Relaxed structures from a DFT study of CCH2CH2CO adsorbed on Ru(0001)

They can include metastable forms and reference structures, such as a clean host or a free molecule. Learned potentials proposed many of the starting structures, and made any amorphous part.

A slab (C4H4ORu64), relaxed in rev-vdW-DF2 with the first 32 atoms held:
73
Lattice="10.8425 0 0 -5.4212 9.3898 0 0 0 22.5" pbc="T T F"
Ru 0 1.565 6
Ru 2.711 1.565 6
Ru 5.421 1.565 6
Ru 8.132 1.565 6
Ru -1.355 3.912 6
Ru 1.355 3.912 6
Ru 4.066 3.912 6
Ru 6.777 3.912 6
Ru -2.711 6.26 6
Ru 0 6.26 6
Ru 2.711 6.26 6
Ru 5.421 6.26 6
Ru -4.066 8.607 6
Ru -1.355 8.607 6
Ru 1.355 8.607 6
Ru 4.066 8.607 6
Ru 1.355 0.783 8.138
Ru 4.066 0.783 8.138
Ru 6.777 0.783 8.138
Ru 9.487 0.783 8.138
Ru 0 3.13 8.138
Ru 2.711 3.13 8.138
Ru 5.421 3.13 8.138
Ru 8.132 3.13 8.138
Ru -1.355 5.477 8.138
Ru 1.355 5.477 8.138
Ru 4.066 5.477 8.138
Ru 6.777 5.477 8.138
Ru -2.711 7.825 8.138
Ru 0 7.825 8.138
Ru 2.711 7.825 8.138
Ru 5.421 7.825 8.138
Ru 1.364 8.59 10.232
Ru 0.012 1.563 10.269
Ru 2.707 1.566 10.268
Ru 5.437 1.555 10.27
Ru 8.132 1.554 10.264
Ru -1.349 3.907 10.275
Ru 1.363 3.894 10.273
Ru 4.073 3.911 10.273
Ru 6.781 3.91 10.264
Ru -2.707 6.256 10.269
Ru 0.006 6.26 10.272
Ru 2.712 6.26 10.281
Ru 5.426 6.257 10.264
Ru -4.058 8.603 10.266
Ru -1.333 8.608 10.277
Ru 4.064 8.61 10.269
Ru 1.351 0.767 12.329
Ru 4.011 0.775 12.325
Ru 9.526 0.805 12.331
Ru 0.001 3.121 12.332
Ru 2.7 3.133 12.325
Ru 8.16 3.135 12.321
Ru 1.355 5.433 12.329
Ru -1.352 5.481 12.331
Ru 4.049 5.507 12.329
Ru 6.787 5.499 12.325
Ru -2.688 7.825 12.335
Ru 5.401 7.826 12.333
Ru 5.434 3.141 12.361
Ru -0.066 7.773 12.41
Ru 2.778 7.783 12.401
Ru 6.757 0.831 12.501
C 1.374 8.519 13.622
C 6.151 1.503 14.298
O 5.67 2.669 14.427
C 1.361 8.628 15.127
C 6.138 0.58 15.5
H 2.402 8.583 15.491
H 0.825 7.778 15.58
H 5.077 0.454 15.782
H 6.634 1.081 16.348

A slab (C4H4ORu64), relaxed in rev-vdW-DF2 with the first 32 atoms held:
73
Lattice="10.8425 0 0 -5.4212 9.3898 0 0 0 22.5" pbc="T T F"
Ru 0 1.565 6
Ru 2.711 1.565 6
Ru 5.421 1.565 6
Ru 8.132 1.565 6
Ru -1.355 3.912 6
Ru 1.355 3.912 6
Ru 4.066 3.912 6
Ru 6.777 3.912 6
Ru -2.711 6.26 6
Ru 0 6.26 6
Ru 2.711 6.26 6
Ru 5.421 6.26 6
Ru -4.066 8.607 6
Ru -1.355 8.607 6
Ru 1.355 8.607 6
Ru 4.066 8.607 6
Ru 1.355 0.783 8.138
Ru 4.066 0.783 8.138
Ru 6.777 0.783 8.138
Ru 9.487 0.783 8.138
Ru 0 3.13 8.138
Ru 2.711 3.13 8.138
Ru 5.421 3.13 8.138
Ru 8.132 3.13 8.138
Ru -1.355 5.477 8.138
Ru 1.355 5.477 8.138
Ru 4.066 5.477 8.138
Ru 6.777 5.477 8.138
Ru -2.711 7.825 8.138
Ru 0 7.825 8.138
Ru 2.711 7.825 8.138
Ru 5.421 7.825 8.138
Ru 4.059 3.919 10.229
Ru 0.006 1.56 10.269
Ru 2.729 1.569 10.275
Ru 5.426 1.568 10.272
Ru 8.137 1.558 10.264
Ru -1.347 3.909 10.275
Ru 1.368 3.906 10.276
Ru 6.774 3.91 10.267
Ru 5.426 6.245 10.266
Ru -2.698 6.259 10.268
Ru -0.004 6.263 10.271
Ru 2.724 6.251 10.28
Ru -4.059 8.602 10.267
Ru -1.346 8.594 10.267
Ru 1.365 8.6 10.275
Ru 4.072 8.601 10.265
Ru 4.039 0.724 12.326
Ru 1.367 0.795 12.333
Ru 9.513 0.775 12.325
Ru 0.01 3.126 12.332
Ru 8.159 3.152 12.318
Ru -1.357 5.472 12.333
Ru 1.323 5.494 12.33
Ru 6.819 5.502 12.331
Ru -2.716 7.824 12.327
Ru 0.002 7.812 12.327
Ru 2.732 7.792 12.331
Ru 5.416 7.803 12.336
Ru 6.788 0.781 12.366
Ru 2.64 3.091 12.407
Ru 4.072 5.553 12.412
Ru 5.459 3.085 12.477
C 4.021 3.955 13.618
C 5.886 2.365 14.304
O 6.546 1.298 14.443
C 4.046 3.813 15.123
H 3.175 3.216 15.447
C 5.353 3.096 15.516
H 3.954 4.798 15.608
H 6.126 3.839 15.782
H 5.241 2.408 16.369

A slab (C4H4ORu64), relaxed in rev-vdW-DF2 with the first 32 atoms held:
73
Lattice="10.8425 0 0 -5.4212 9.3898 0 0 0 22.5" pbc="T T F"
Ru 0 1.565 6
Ru 2.711 1.565 6
Ru 5.421 1.565 6
Ru 8.132 1.565 6
Ru -1.355 3.912 6
Ru 1.355 3.912 6
Ru 4.066 3.912 6
Ru 6.777 3.912 6
Ru -2.711 6.26 6
Ru 0 6.26 6
Ru 2.711 6.26 6
Ru 5.421 6.26 6
Ru -4.066 8.607 6
Ru -1.355 8.607 6
Ru 1.355 8.607 6
Ru 4.066 8.607 6
Ru 1.355 0.783 8.138
Ru 4.066 0.783 8.138
Ru 6.777 0.783 8.138
Ru 9.487 0.783 8.138
Ru 0 3.13 8.138
Ru 2.711 3.13 8.138
Ru 5.421 3.13 8.138
Ru 8.132 3.13 8.138
Ru -1.355 5.477 8.138
Ru 1.355 5.477 8.138
Ru 4.066 5.477 8.138
Ru 6.777 5.477 8.138
Ru -2.711 7.825 8.138
Ru 0 7.825 8.138
Ru 2.711 7.825 8.138
Ru 5.421 7.825 8.138
Ru 1.359 3.896 10.232
Ru 0.008 1.567 10.28
Ru 2.715 1.564 10.276
Ru 5.43 1.561 10.269
Ru 8.141 1.563 10.264
Ru -1.34 3.911 10.265
Ru 4.059 3.918 10.278
Ru 6.785 3.909 10.267
Ru 0.014 6.245 10.265
Ru -2.711 6.259 10.27
Ru 2.707 6.252 10.268
Ru 5.435 6.26 10.267
Ru -4.06 8.59 10.271
Ru -1.349 8.601 10.277
Ru 1.364 8.605 10.264
Ru 4.072 8.608 10.273
Ru 1.357 0.738 12.33
Ru 4.065 0.789 12.332
Ru 6.774 0.804 12.325
Ru 9.506 0.811 12.332
Ru 5.403 3.128 12.334
Ru 8.156 3.132 12.334
Ru -1.383 5.499 12.33
Ru 4.13 5.476 12.326
Ru 6.783 5.463 12.331
Ru -2.703 7.818 12.334
Ru -0.022 7.826 12.32
Ru 5.441 7.827 12.323
Ru -0.064 3.087 12.407
Ru 2.779 3.083 12.403
Ru 2.706 7.838 12.362
Ru 1.38 5.526 12.504
C 1.344 3.821 13.626
C 1.996 6.194 14.299
O 2.477 7.36 14.428
C 1.353 3.935 15.13
H 0.309 3.911 15.49
C 2.018 5.267 15.498
H 1.871 3.078 15.589
H 3.083 5.127 15.759
H 1.544 5.77 16.358
